Computed properties of Li2TeIBr5 (Cm)

This crystal was built from Ag2TeI6 (P-31m; itself a constructed crystal) by replacing Ag by Li, then replacing 83.3% of the I by Br in an ordered pattern.

We optimised the atoms and lattice with plane-wave HSE06+D3 in VASP, keeping the symmetry. For comparison we relaxed it with r2SCAN+D3(BJ) (our DFT code) and the machine-learned potential MACE-MPA-0+D3(BJ).

Computing times, on virtual CPUs of a shared AMD EPYC server
Method | k-points | One run
HSE06+D3 (VASP) | 2×2×2 | not given
r2SCAN+D3(BJ) (our DFT code) | 4×4×4 | 64 s on 1 CPU
SCAN (GPAW) | 4×4×4 | not given
MN15 (VASP) | 2×2×2 | not given
MACE-MPA-0+D3(BJ) | n/a | under 1 s on 1 CPU
One run is the wall time to compute the 9-atom cell from scratch, at fixed geometry with those k-points, plus any analysis of its bands, orbitals and charges, which differs between methods. Semilocal runs correct the energies, forces and stresses of HSE06+D3 (VASP) for a coarse k-mesh, and a single run's time leaves them out.

Spin-orbit coupling is left out of the properties listed below, though the crystal holds I and Te. The formation energy's elemental references include the Br2 molecule and the I2 molecule. HSE06+D3 (VASP): In tests on layered crystals, this functional mostly had a layer's own lattice within 1%, but put the layers 2 to 3% too far apart. The HSE06+D3 k-mesh is coarse, which can put its gap about 0.1 eV off.

data_Li2TeIBr5
_symmetry_space_group_name_H-M 'Cm'
_symmetry_Int_Tables_number 8
_cell_length_a 6.887
_cell_length_b 11.831
_cell_length_c 6.622
_cell_angle_alpha 90
_cell_angle_beta 92.75
_cell_angle_gamma 90
loop_
_atom_site_label
_atom_site_fract_x
_atom_site_fract_y
_atom_site_fract_z
Li1 0.0059 0.3313 0.9768
Te1 0.9986 0 0.0082
Br1 0.1552 0.1641 0.773
Br2 0.3433 0.3366 0.2285
Br3 0.6537 0 0.7668
I1 0.3387 0 0.2684

Method | Band gap (eV) | Formation energy (eV/atom) | Volume per atom (Å³) | Bulk modulus (GPa)
HSE06+D3 | 2.80 | n/a | 29.94 | n/a
r2SCAN+D3(BJ) | 2.21 | −1.158 | 28.98 | n/a
MACE-MPA-0+D3(BJ) | n/a | −1.168 | 28.57 | 16

In HSE06+D3 the gap is nearly direct; the conduction edge is mainly Te p and I p. MN15 typically makes a semiconductor's gap 1.1 eV too wide. The hybrid MN15 in the program VASP disagrees on the band gap, giving 4.14 eV.

At 0 K, HSE06+D3 finds no imaginary vibration at the zone centre.